Relaxed structures from a DFT study of Mo on Ni's site at the antiphase boundary on (112) in NiAl (Pm-3m)

They can include metastable forms and reference structures, such as a clean host or a free molecule. Learned potentials proposed many of the starting structures, and made any amorphous part.

A guest at one site (Al84MoNi83), relaxed in r2SCAN:
168
Lattice="8.1003 0 0 0 9.9208 0 -2.0251 -2.4997 24.6949" pbc="T T T"
Al 2.025 0.827 0.504
Al 6.075 0.825 0.504
Ni 2.025 3.309 0.507
Ni 6.076 3.306 0.506
Al 2.027 5.787 0.503
Al 6.073 5.786 0.504
Ni 2.025 8.267 0.507
Ni 6.074 8.265 0.509
Ni 0 1.644 1.668
Ni 4.051 1.64 1.673
Al 0 4.123 1.67
Al 4.051 4.122 1.673
Ni 0 6.6 1.664
Ni 4.05 6.603 1.671
Al 0.001 9.083 1.668
Al 4.05 9.082 1.673
Ni 2.023 -0.019 2.838
Ni 6.078 -0.02 2.838
Al 2.026 2.462 2.834
Al 6.075 2.461 2.834
Ni 2.025 4.945 2.835
Ni 6.075 4.944 2.836
Al 2.025 7.421 2.838
Al 6.075 7.42 2.838
Al 0 0.801 4.001
Al 4.051 0.793 4.005
Ni 0 3.279 3.996
Ni 4.051 3.268 4.004
Al 0 5.763 4.002
Al 4.05 5.757 4.007
Ni 0 8.242 3.992
Ni 4.051 8.23 4.006
Ni 2.025 1.621 5.165
Ni 6.077 1.619 5.165
Al 2.026 4.106 5.159
Al 6.075 4.105 5.16
Ni 2.026 6.583 5.177
Ni 6.076 6.583 5.177
Al 2.024 9.062 5.167
Al 6.077 9.062 5.168
Ni 4.05 -0.052 6.341
Ni 0 -0.008 6.345
Al 0 2.449 6.329
Al 4.05 2.425 6.341
Ni 0 4.93 6.335
Ni 4.05 4.912 6.343
Al 0.001 7.412 6.326
Al 4.05 7.386 6.355
Al 2.033 0.775 7.499
Al 6.068 0.775 7.5
Ni 2.038 3.266 7.465
Ni 6.063 3.265 7.466
Al 2.031 5.742 7.511
Al 6.069 5.742 7.511
Ni 2.022 8.22 7.483
Ni 6.079 8.219 7.483
Al 0.001 4.083 8.643
Ni 0.001 1.597 8.672
Ni 4.051 1.569 8.716
Al 4.051 4.05 8.689
Ni 0 6.594 8.659
Al 0 9.035 8.669
Al 4.05 8.994 8.678
Ni 4.05 6.506 8.753
Ni 2.028 -0.069 9.79
Ni 6.072 -0.071 9.79
Al 2.059 2.442 9.785
Al 6.042 2.441 9.785
Ni 2.007 4.911 9.819
Ni 6.095 4.911 9.82
Al 2.027 7.437 9.82
Al 6.074 7.437 9.82
Al 4.05 0.599 10.973
Al -0.001 0.671 10.957
Al 4.05 5.569 11
Al 0.001 5.79 10.956
Ni 4.05 3.084 11.101
Ni 4.05 8.043 11.095
Ni 0 8.168 11.082
Mo -0.001 3.265 11.159
Ni 2.053 -0.636 12.297
Ni 6.046 -0.637 12.298
Ni 2.085 4.354 12.313
Ni 6.014 4.352 12.313
Al 2.053 1.829 12.396
Al 6.046 1.828 12.396
Al 2.062 6.818 12.417
Al 6.04 6.816 12.417
Al -0.001 -0.01 13.538
Al 0 4.971 13.534
Al 4.05 0.018 13.57
Ni -0.001 2.505 13.608
Ni 4.05 2.517 13.61
Al 4.05 4.979 13.602
Ni 0.001 7.462 13.552
Ni 4.051 7.513 13.604
Ni 2.024 0.888 14.675
Ni 6.076 0.887 14.676
Al 2.023 3.386 14.702
Al 6.076 3.386 14.702
Ni 2.025 5.864 14.681
Ni 6.074 5.864 14.681
Al 2.018 8.347 14.699
Al 6.083 8.347 14.699
Ni 0 -0.777 15.874
Ni 4.051 -0.783 15.892
Al 0 1.694 15.886
Al 4.05 1.692 15.88
Ni -0.001 4.177 15.886
Ni 4.05 4.167 15.909
Al 0 6.659 15.861
Al 4.05 6.657 15.881
Al 2.024 0.04 17.035
Al 6.077 0.04 17.035
Ni 2.026 2.517 17.044
Ni 6.073 2.516 17.043
Al 2.021 5.002 17.035
Al 6.079 5.002 17.035
Ni 2.026 7.475 17.032
Ni 6.073 7.475 17.033
Al 0 -1.625 18.201
Al 4.049 -1.628 18.208
Ni 0 0.855 18.204
Ni 4.05 0.854 18.205
Al 0 3.337 18.21
Al 4.05 3.332 18.217
Ni -0.001 5.816 18.2
Ni 4.049 5.808 18.207
Ni 2.024 -0.803 19.372
Ni 6.075 -0.804 19.37
Al 2.024 1.676 19.374
Al 6.076 1.676 19.373
Ni 2.026 4.162 19.377
Ni 6.074 4.162 19.377
Al 2.024 6.637 19.369
Al 6.076 6.637 19.369
Al -0.001 0.016 20.537
Al 4.05 0.015 20.538
Ni 0 2.498 20.535
Ni 4.05 2.494 20.539
Al 0 4.978 20.537
Al 4.05 4.976 20.541
Ni 0 7.455 20.532
Ni 4.05 7.457 20.536
Al 2.024 -1.646 21.703
Al 6.076 -1.646 21.702
Ni 2.025 0.834 21.707
Ni 6.074 0.835 21.707
Al 2.024 3.314 21.705
Al 6.076 3.314 21.704
Ni 2.025 5.796 21.704
Ni 6.075 5.796 21.703
Ni 0.001 -0.828 22.867
Ni 4.05 -0.83 22.868
Al 0 1.652 22.869
Al 4.05 1.65 22.871
Ni -0.001 4.132 22.867
Ni 4.05 4.131 22.867
Al 0 6.613 22.868
Al 4.05 6.612 22.87
Al 2.024 -0.012 24.037
Al 6.076 -0.011 24.034
Ni 2.025 2.468 24.035
Ni 6.075 2.47 24.036
Al 2.025 4.949 24.035
Al 6.075 4.95 24.033
Ni 2.025 7.43 24.036
Ni 6.075 7.429 24.034

A guest at one site (Al84MoNi83), relaxed in r2SCAN:
168
Lattice="8.1003 0 0 0 9.9208 0 -2.0251 -2.4997 24.6949" pbc="T T T"
Al 2.025 0.831 0.504
Al 6.076 0.831 0.507
Ni 2.024 3.31 0.501
Ni 6.075 3.312 0.502
Al 2.026 5.793 0.501
Al 6.075 5.792 0.505
Ni 2.025 8.273 0.505
Ni 6.075 8.272 0.509
Ni 0.001 1.657 1.669
Ni 4.049 1.657 1.668
Al 0 4.136 1.67
Al 4.05 4.137 1.669
Ni 0.002 6.615 1.671
Ni 4.049 6.615 1.671
Al -0.001 9.096 1.671
Al 4.051 9.097 1.671
Ni 2.025 0.001 2.837
Ni 6.076 -0.003 2.846
Al 2.025 2.481 2.838
Al 6.076 2.48 2.837
Ni 2.025 4.962 2.832
Ni 6.075 4.957 2.843
Al 2.025 7.44 2.837
Al 6.075 7.437 2.84
Al 0.002 0.827 4.002
Al 4.049 0.828 4.001
Ni 0.001 3.305 4.002
Ni 4.05 3.305 4.001
Al 0.001 5.785 4.008
Al 4.049 5.786 4.008
Ni 0.001 8.26 4.002
Ni 4.049 8.262 4.001
Ni 6.076 1.649 5.169
Ni 2.025 1.658 5.183
Al 2.026 4.144 5.161
Al 6.075 4.128 5.179
Ni 2.025 6.638 5.186
Ni 6.076 6.612 5.184
Al 2.025 9.102 5.163
Al 6.075 9.088 5.169
Ni -0.002 0 6.326
Ni 4.053 0.001 6.324
Al -0.002 2.478 6.344
Al 4.053 2.479 6.343
Ni 0.002 4.958 6.337
Ni 4.048 4.959 6.336
Al -0.003 7.432 6.347
Al 4.053 7.433 6.346
Al 6.075 0.818 7.494
Al 2.026 0.852 7.5
Ni 2.026 3.341 7.476
Ni 6.075 3.267 7.525
Al 2.025 5.792 7.505
Al 6.075 5.767 7.503
Ni 2.024 8.287 7.487
Ni 6.075 8.263 7.507
Al -0.008 -0.873 8.677
Al 4.057 -0.872 8.676
Ni -0.019 1.65 8.709
Ni 4.07 1.651 8.709
Al -0.002 4.104 8.688
Al 4.054 4.106 8.688
Ni -0.017 6.565 8.699
Ni 4.067 6.567 8.698
Ni 6.073 -0.044 9.747
Al 6.075 2.527 9.844
Al 2.028 2.604 9.825
Ni 2.026 4.992 9.819
Ni 6.075 4.968 9.798
Al 2.025 7.409 9.801
Al 6.075 7.462 9.832
Mo 2.024 0.03 9.982
Al -0.169 0.704 11.03
Al 4.214 0.71 11.03
Al -0.02 5.642 10.984
Al 4.071 5.646 10.983
Ni -0.026 3.169 11.107
Ni 4.08 3.177 11.111
Ni 0.003 8.114 11.1
Ni 4.047 8.117 11.099
Ni 6.075 -0.583 12.284
Al 2.024 1.759 12.345
Ni 2.024 4.278 12.279
Ni 6.079 4.375 12.276
Ni 2.025 -0.726 12.401
Al 2.024 6.759 12.392
Al 6.077 6.831 12.398
Al 6.075 1.91 12.453
Al 0.002 4.902 13.544
Al 4.049 4.9 13.541
Al 0 -0.056 13.575
Al 4.05 -0.056 13.574
Ni 4.028 2.449 13.573
Ni 0.022 2.451 13.573
Ni 0.008 7.418 13.572
Ni 4.042 7.415 13.57
Ni 6.075 5.82 14.649
Ni 2.025 0.853 14.673
Ni 6.075 0.855 14.673
Al 2.025 3.331 14.674
Al 6.075 3.353 14.698
Ni 2.026 5.799 14.654
Al 2.025 8.285 14.722
Al 6.075 8.304 14.692
Ni -0.005 -0.83 15.896
Ni 4.054 -0.83 15.896
Al 0 1.655 15.868
Al 4.05 1.655 15.868
Ni 0.002 4.13 15.873
Ni 4.048 4.13 15.871
Al -0.001 6.612 15.861
Al 4.052 6.613 15.86
Al 2.025 0.002 17.032
Al 6.075 0.005 17.03
Ni 2.025 2.476 17.023
Ni 6.075 2.477 17.032
Al 2.025 4.961 17.021
Al 6.075 4.966 17.018
Ni 2.025 7.433 17.032
Ni 6.075 7.438 17.033
Al 0.001 -1.659 18.207
Al 4.049 -1.659 18.208
Ni -0.002 0.824 18.2
Ni 4.051 0.825 18.201
Al 0 3.304 18.199
Al 4.05 3.305 18.198
Ni 0 5.781 18.19
Ni 4.05 5.782 18.19
Ni 2.025 -0.821 19.373
Ni 6.076 -0.823 19.371
Al 2.025 1.654 19.364
Al 6.075 1.656 19.366
Ni 2.025 4.134 19.364
Ni 6.075 4.141 19.365
Al 2.025 6.613 19.366
Al 6.075 6.614 19.365
Al 0 -0.001 20.535
Al 4.05 -0.001 20.535
Ni 0 2.479 20.53
Ni 4.05 2.478 20.529
Al 0.001 4.96 20.531
Al 4.049 4.96 20.531
Ni 0 7.438 20.535
Ni 4.051 7.438 20.536
Al 2.025 -1.658 21.701
Al 6.075 -1.658 21.701
Ni 2.024 0.823 21.701
Ni 6.075 0.824 21.699
Al 2.025 3.304 21.697
Al 6.075 3.304 21.698
Ni 2.026 5.784 21.702
Ni 6.075 5.783 21.7
Ni 0 -0.835 22.867
Ni 4.05 -0.835 22.866
Al 0 1.646 22.865
Al 4.05 1.646 22.865
Ni 0 4.124 22.863
Ni 4.05 4.126 22.863
Al 0 6.605 22.868
Al 4.05 6.605 22.869
Al 2.026 -0.011 24.032
Al 6.074 -0.011 24.032
Ni 2.026 2.469 24.03
Ni 6.074 2.469 24.032
Al 2.025 4.95 24.033
Al 6.075 4.95 24.033
Ni 2.025 7.431 24.034
Ni 6.075 7.429 24.033

A guest at one site (Al84MoNi83), relaxed in r2SCAN:
168
Lattice="8.1003 0 0 0 9.9208 0 -2.0251 -2.4997 24.6949" pbc="T T T"
Al 2.025 0.829 0.499
Al 6.075 0.829 0.498
Ni 2.024 3.312 0.497
Ni 6.075 3.313 0.497
Al 2.024 5.79 0.501
Al 6.076 5.791 0.501
Ni 2.022 8.268 0.505
Ni 6.078 8.269 0.505
Ni 4.051 1.65 1.669
Ni 0.001 1.654 1.662
Al 0 4.138 1.662
Al 4.05 4.135 1.665
Ni 0 6.617 1.666
Ni 4.05 6.612 1.676
Al 0 9.094 1.669
Al 4.05 9.09 1.667
Ni 2.024 -0.003 2.831
Ni 6.076 -0.004 2.831
Al 2.024 2.481 2.824
Al 6.077 2.48 2.824
Ni 2.024 4.96 2.837
Ni 6.077 4.96 2.836
Al 2.021 7.437 2.84
Al 6.079 7.437 2.84
Al 0 0.828 3.993
Al 4.05 0.814 3.991
Ni 0 3.303 3.991
Ni 4.05 3.294 3.987
Al 0 5.792 4
Al 4.05 5.775 4.014
Ni 4.05 8.249 4
Ni 0 8.29 4.026
Ni 2.042 1.648 5.143
Ni 6.059 1.648 5.144
Al 2.031 4.134 5.166
Al 6.071 4.133 5.165
Ni 2.026 6.608 5.175
Ni 6.075 6.607 5.176
Al 2.032 9.085 5.164
Al 6.069 9.085 5.164
Ni 0 -0.019 6.32
Ni 4.051 -0.009 6.327
Al 0.001 2.499 6.288
Al 4.05 2.472 6.341
Ni 0 4.984 6.326
Al 4.05 7.419 6.346
Ni 4.05 4.923 6.377
Al 0.001 7.432 6.352
Al 2.08 0.809 7.487
Al 6.021 0.808 7.487
Ni 2.047 3.328 7.498
Ni 6.055 3.328 7.497
Al 2.028 5.793 7.517
Al 6.072 5.793 7.517
Ni 2.04 8.251 7.492
Ni 6.061 8.25 7.492
Al 4.051 -0.846 8.688
Mo 0.001 1.642 8.69
Ni 4.05 1.665 8.737
Al 4.05 4.13 8.714
Al 0.001 4.171 8.702
Ni 0 6.602 8.738
Ni 4.05 6.611 8.727
Al 0 9.019 8.711
Ni 2.061 0.018 9.834
Ni 6.04 0.017 9.832
Ni 6.059 5.049 9.83
Ni 2.041 5.052 9.831
Al 2.029 7.516 9.841
Al 6.073 7.515 9.841
Al 2.051 2.599 9.882
Al 6.049 2.596 9.881
Al -0.001 0.618 11.03
Al 4.051 0.704 11.009
Al -0.001 5.611 11.004
Al 4.051 5.665 11.012
Ni 4.051 3.157 11.127
Ni 0 8.051 11.137
Ni 4.051 8.165 11.073
Ni -0.001 3.138 11.176
Ni 2.012 -0.645 12.302
Ni 6.089 -0.643 12.302
Ni 2.038 4.323 12.283
Ni 6.063 4.325 12.283
Al 2.013 1.826 12.421
Al 6.088 1.828 12.421
Al 2.012 6.789 12.397
Al 6.088 6.791 12.398
Al 0 4.894 13.549
Ni 4.05 7.415 13.549
Al 0 -0.05 13.574
Al 4.05 -0.058 13.552
Ni 0 2.455 13.619
Ni 4.05 2.452 13.581
Al 4.05 4.9 13.552
Ni 0 7.425 13.589
Ni 2.031 0.849 14.673
Ni 6.069 0.849 14.673
Al 2.028 3.343 14.694
Al 6.072 3.344 14.694
Ni 2.027 5.812 14.653
Ni 6.073 5.813 14.654
Al 2.029 8.3 14.688
Al 6.07 8.301 14.688
Ni 0 -0.844 15.885
Ni 4.05 -0.829 15.881
Al 0 1.643 15.88
Al 4.05 1.652 15.867
Ni 0 4.122 15.881
Ni 4.05 4.128 15.883
Al 0 6.603 15.862
Al 4.049 6.613 15.85
Al 2.025 -0.003 17.029
Al 6.075 -0.004 17.029
Ni 2.029 2.472 17.032
Ni 6.071 2.472 17.031
Al 2.025 4.96 17.022
Al 6.075 4.959 17.021
Ni 2.027 7.431 17.022
Ni 6.072 7.43 17.02
Al -0.001 -1.664 18.202
Al 4.05 -1.657 18.199
Ni -0.001 0.818 18.2
Ni 4.05 0.824 18.197
Al 0 3.299 18.202
Al 4.05 3.305 18.202
Ni -0.001 5.774 18.19
Ni 4.05 5.786 18.187
Ni 2.025 -0.826 19.371
Ni 6.075 -0.824 19.372
Al 2.025 1.651 19.364
Al 6.075 1.652 19.365
Ni 2.024 4.136 19.367
Ni 6.075 4.137 19.367
Al 2.024 6.612 19.361
Al 6.076 6.612 19.361
Al 0 -0.006 20.532
Al 4.05 -0.003 20.531
Ni -0.001 2.475 20.532
Ni 4.05 2.478 20.528
Al 0 4.957 20.53
Al 4.049 4.959 20.528
Ni 0 7.435 20.531
Ni 4.05 7.438 20.527
Al 2.025 -1.662 21.699
Al 6.075 -1.662 21.698
Ni 2.024 0.819 21.697
Ni 6.075 0.821 21.701
Al 2.025 3.3 21.696
Al 6.075 3.301 21.695
Ni 2.024 5.782 21.698
Ni 6.075 5.78 21.697
Ni 0 -0.838 22.862
Ni 4.051 -0.838 22.859
Al 0.002 1.641 22.863
Al 4.048 1.642 22.861
Ni 0 4.12 22.86
Ni 4.05 4.121 22.859
Al 0 6.602 22.865
Al 4.05 6.602 22.864
Al 2.025 -0.016 24.03
Al 6.075 -0.016 24.029
Ni 2.025 2.466 24.027
Ni 6.075 2.46 24.019
Al 2.025 4.945 24.032
Al 6.075 4.945 24.029
Ni 2.025 7.425 24.032
Ni 6.075 7.425 24.028

A guest at one site (Al84MoNi83), relaxed in r2SCAN:
168
Lattice="8.1003 0 0 0 9.9208 0 -2.0251 -2.4997 24.6949" pbc="T T T"
Al 2.024 0.779 0.509
Al 6.075 0.831 0.498
Mo 2.026 3.318 0.508
Ni 6.075 3.319 0.515
Al 6.076 5.806 0.52
Al 2.027 5.858 0.511
Ni 2.025 8.279 0.513
Ni 6.075 8.279 0.513
Ni -0.024 1.656 1.696
Ni 4.073 1.656 1.697
Al -0.043 4.173 1.721
Al 4.094 4.175 1.719
Ni -0.015 6.658 1.696
Ni 4.067 6.66 1.697
Al -0.003 9.112 1.686
Al 4.053 9.113 1.686
Ni 6.075 0.061 2.83
Ni 2.025 -0.002 2.882
Al 2.024 2.48 2.914
Al 6.076 2.509 2.871
Ni 2.026 4.995 2.887
Ni 6.076 4.995 2.87
Al 2.025 7.463 2.862
Al 6.076 7.481 2.864
Al -0.004 0.847 4.039
Al 4.054 0.847 4.039
Al -0.004 5.817 4.04
Al 4.055 5.818 4.039
Ni -0.001 8.291 4.03
Ni 4.053 8.292 4.029
Ni -0.014 3.328 4.06
Ni 4.064 3.328 4.059
Ni 2.025 1.676 5.212
Ni 6.076 1.689 5.215
Al 2.025 4.156 5.21
Al 6.075 4.172 5.208
Ni 2.026 6.614 5.185
Ni 6.076 6.654 5.2
Al 2.025 9.112 5.205
Al 6.076 9.132 5.19
Ni 0.002 0.03 6.375
Ni 4.048 0.03 6.374
Al 0.001 2.502 6.389
Al 4.049 2.502 6.388
Ni 0.002 4.994 6.38
Ni 4.049 4.995 6.379
Al 0.003 7.467 6.373
Al 4.048 7.468 6.373
Al 2.025 0.854 7.546
Al 6.075 0.86 7.541
Ni 2.025 3.339 7.529
Ni 6.075 3.349 7.52
Al 2.025 5.819 7.538
Al 6.075 5.827 7.535
Ni 2.025 8.298 7.526
Ni 6.076 8.307 7.515
Al 0.002 -0.831 8.713
Al 4.049 -0.83 8.713
Ni 0.002 1.658 8.749
Ni 4.048 1.659 8.748
Al 0 4.128 8.715
Al 4.05 4.129 8.715
Ni 0.004 6.622 8.74
Ni 4.046 6.623 8.739
Ni 2.025 0.065 9.84
Ni 6.075 0.059 9.824
Al 6.075 2.574 9.847
Ni 2.025 5.023 9.827
Ni 6.075 5.022 9.815
Al 6.075 7.533 9.844
Al 2.025 2.575 9.853
Al 2.025 7.535 9.852
Al -0.005 0.674 10.999
Al 4.055 0.676 11
Al -0.003 5.636 10.994
Al 4.053 5.637 10.994
Ni -0.002 3.142 11.114
Ni 4.051 3.144 11.115
Ni -0.002 8.105 11.113
Ni 4.052 8.105 11.111
Ni 2.026 -0.667 12.277
Ni 6.074 -0.655 12.272
Ni 2.025 4.297 12.27
Ni 6.075 4.309 12.263
Al 2.024 1.803 12.385
Al 6.076 1.814 12.386
Al 2.025 6.765 12.385
Al 6.075 6.775 12.385
Al 0 -0.087 13.535
Al 4.049 -0.087 13.537
Al -0.001 4.874 13.529
Al 4.05 4.873 13.53
Ni 0.001 2.426 13.562
Ni 4.048 2.423 13.557
Ni 0.001 7.385 13.559
Ni 4.049 7.387 13.559
Ni 2.025 0.825 14.642
Ni 6.075 0.826 14.638
Ni 2.026 5.783 14.64
Ni 6.075 5.786 14.638
Al 2.027 3.316 14.665
Al 6.073 3.318 14.665
Al 2.025 8.276 14.67
Al 6.075 8.278 14.669
Al -0.001 1.623 15.843
Al 4.05 1.623 15.844
Ni 0 4.097 15.85
Al 0 6.583 15.842
Al 4.05 6.584 15.845
Ni 0 -0.859 15.859
Ni 4.05 -0.86 15.863
Ni 4.05 4.102 15.856
Al 2.025 -0.022 17.002
Al 6.075 -0.022 17.001
Ni 2.024 2.453 17
Ni 6.075 2.454 17
Al 2.024 4.938 17.003
Al 6.075 4.939 17.003
Ni 2.022 7.409 17.008
Ni 6.078 7.411 17.008
Al 0 -1.679 18.181
Al 4.05 -1.684 18.181
Ni 0 0.802 18.17
Ni 4.05 0.797 18.177
Al 0 3.285 18.175
Al 4.05 3.282 18.178
Ni 0 5.765 18.171
Ni 4.049 5.759 18.181
Ni 2.024 -0.845 19.344
Ni 6.076 -0.846 19.344
Al 2.024 1.637 19.333
Al 6.077 1.636 19.334
Ni 2.024 4.119 19.349
Ni 6.077 4.12 19.349
Al 2.022 6.593 19.348
Al 6.078 6.593 19.348
Al 0 -0.013 20.503
Al 4.05 -0.029 20.504
Ni 0 2.466 20.505
Ni 4.05 2.452 20.503
Al 4.05 4.931 20.523
Al 0 4.951 20.509
Ni 0 7.448 20.534
Ni 4.05 7.41 20.515
Al 2.031 -1.681 21.678
Al 6.07 -1.682 21.679
Ni 2.04 0.805 21.654
Ni 6.061 0.804 21.655
Al 2.03 3.289 21.678
Al 6.07 3.288 21.678
Ni 2.027 5.763 21.684
Ni 6.073 5.762 21.684
Ni 0.001 -0.86 22.827
Ni 4.051 -0.861 22.843
Al 4.051 1.625 22.846
Al 0.002 1.656 22.798
Ni 0 4.137 22.833
Ni 4.05 4.073 22.883
Al 0 6.592 22.855
Al 4.05 6.574 22.852
Al 2.072 -0.04 23.996
Al 6.03 -0.041 23.997
Ni 2.049 2.478 24.019
Ni 6.054 2.478 24.018
Al 2.028 4.943 24.03
Al 6.072 4.943 24.03
Ni 2.041 7.396 24.018
Ni 6.059 7.395 24.018

A guest at one site (Al84MoNi83), relaxed in r2SCAN:
168
Lattice="8.1003 0 0 0 9.9208 0 -2.0251 -2.4997 24.6949" pbc="T T T"
Al 2.022 0.846 0.516
Al 6.079 0.846 0.515
Ni 2.001 3.311 0.529
Ni 6.097 3.311 0.53
Al 6.119 5.83 0.549
Ni 2.009 8.314 0.53
Ni 6.091 8.315 0.531
Al 1.981 5.828 0.55
Ni 0 1.714 1.659
Ni 4.051 1.651 1.708
Al 4.049 4.134 1.746
Al 0 4.162 1.7
Ni 0 6.647 1.7
Ni 4.05 6.648 1.717
Al 0 9.134 1.695
Al 4.05 9.117 1.693
Ni 2.023 0.028 2.865
Ni 6.077 0.029 2.865
Al 2.02 2.5 2.868
Al 6.08 2.5 2.867
Ni 2.01 4.985 2.895
Ni 6.089 4.985 2.893
Al 2.021 7.47 2.868
Al 6.08 7.47 2.868
Al 4.05 0.839 4.039
Al 0 0.858 4.026
Ni 0 3.333 4.038
Ni 4.051 3.318 4.035
Al 0 5.819 4.044
Al 4.05 5.803 4.045
Ni 0 8.296 4.026
Ni 4.05 8.258 4.008
Ni 2.027 1.68 5.205
Ni 6.074 1.68 5.203
Al 2.026 4.158 5.209
Al 6.074 4.159 5.209
Ni 2.026 6.643 5.21
Ni 6.075 6.644 5.209
Al 2.029 9.122 5.194
Al 6.072 9.123 5.194
Ni 0.001 0.033 6.365
Ni 4.05 0.028 6.376
Al 0 2.505 6.378
Al 4.05 2.502 6.381
Ni 0 4.996 6.37
Ni 4.05 4.991 6.379
Al 0 7.47 6.376
Al 4.051 7.465 6.375
Al 2.025 0.857 7.536
Al 6.075 0.858 7.535
Ni 2.025 3.338 7.526
Ni 6.076 3.339 7.526
Al 2.024 5.818 7.538
Al 6.076 5.819 7.538
Ni 2.028 8.303 7.518
Ni 6.073 8.303 7.518
Al 0 -0.831 8.708
Al 4.05 -0.832 8.712
Ni 0 1.66 8.741
Ni 4.05 1.662 8.748
Al 0 4.129 8.71
Al 4.05 4.128 8.713
Ni 0 6.621 8.737
Ni 4.05 6.619 8.74
Ni 2.025 0.058 9.822
Ni 6.076 0.059 9.82
Al 2.023 2.57 9.849
Ni 2.025 5.017 9.821
Ni 6.075 5.02 9.821
Al 2.025 7.53 9.845
Al 6.076 7.531 9.846
Al 6.077 2.572 9.851
Al 0 0.674 10.994
Al 4.051 0.672 10.996
Al 0 5.636 10.991
Al 4.049 5.635 10.993
Ni 0.001 3.143 11.114
Ni 4.049 3.141 11.11
Ni 0 8.102 11.11
Ni 4.05 8.102 11.108
Ni 2.025 -0.661 12.269
Ni 6.075 -0.661 12.267
Ni 2.026 4.301 12.267
Ni 6.074 4.299 12.263
Al 2.026 1.807 12.384
Al 6.076 1.806 12.386
Al 2.024 6.769 12.381
Al 6.076 6.767 12.382
Al -0.001 -0.09 13.531
Al 4.051 -0.089 13.532
Al -0.002 4.87 13.526
Al 4.052 4.871 13.528
Ni 0.001 2.422 13.556
Ni 4.051 2.424 13.556
Ni -0.001 7.383 13.557
Ni 4.05 7.384 13.555
Ni 2.025 0.823 14.636
Ni 6.075 0.821 14.64
Ni 2.025 5.78 14.629
Ni 6.076 5.782 14.635
Al 2.025 3.314 14.664
Al 6.076 3.313 14.666
Al 2.025 8.274 14.665
Al 6.075 8.273 14.669
Al 0 1.623 15.839
Al 4.051 1.624 15.839
Al 0 6.583 15.841
Al 4.05 6.584 15.841
Ni 0.002 -0.862 15.859
Ni 4.048 -0.861 15.858
Ni 0 4.103 15.851
Ni 4.05 4.103 15.851
Al 2.025 -0.024 17.002
Al 6.075 -0.028 17.001
Ni 6.075 2.446 17.007
Ni 2.025 2.451 16.998
Al 2.025 4.94 16.996
Al 6.075 4.937 16.999
Ni 2.025 7.413 17.001
Ni 6.075 7.408 17.011
Al 0.003 -1.681 18.183
Al 4.046 -1.681 18.182
Ni 0.001 0.797 18.168
Ni 4.049 0.798 18.167
Al 0.001 3.283 18.168
Al 4.049 3.283 18.168
Ni 0.002 5.762 18.174
Ni 4.049 5.762 18.172
Al 2.025 1.638 19.332
Al 6.075 1.622 19.333
Ni 2.025 4.123 19.342
Ni 6.075 4.108 19.339
Al 2.025 6.603 19.338
Ni 6.075 -0.854 19.351
Ni 2.025 -0.817 19.368
Al 6.075 6.583 19.351
Al -0.005 -0.029 20.509
Al 4.055 -0.028 20.509
Ni -0.014 2.456 20.483
Ni 4.065 2.457 20.482
Al -0.005 4.941 20.509
Al 4.055 4.942 20.509
Ni -0.002 7.413 20.512
Ni 4.052 7.414 20.511
Al 2.027 3.307 21.631
Al 2.025 -1.675 21.684
Al 6.075 -1.693 21.682
Ni 2.025 0.793 21.66
Ni 6.075 0.795 21.677
Al 6.075 3.279 21.676
Ni 6.075 5.728 21.717
Ni 2.025 5.791 21.669
Ni -0.016 -0.874 22.846
Ni 4.066 -0.872 22.846
Al -0.044 1.612 22.828
Al 4.095 1.613 22.827
Ni -0.022 4.13 22.847
Ni 4.074 4.131 22.848
Al -0.003 6.596 22.861
Al 4.053 6.596 22.861
Al 2.024 -0.068 24.033
Al 6.075 -0.017 24.025
Mo 2.025 2.471 24.036
Ni 6.075 2.471 24.036
Al 2.026 5.01 24.039
Al 6.076 4.959 24.047
Ni 2.025 7.431 24.036
Ni 6.075 7.431 24.036
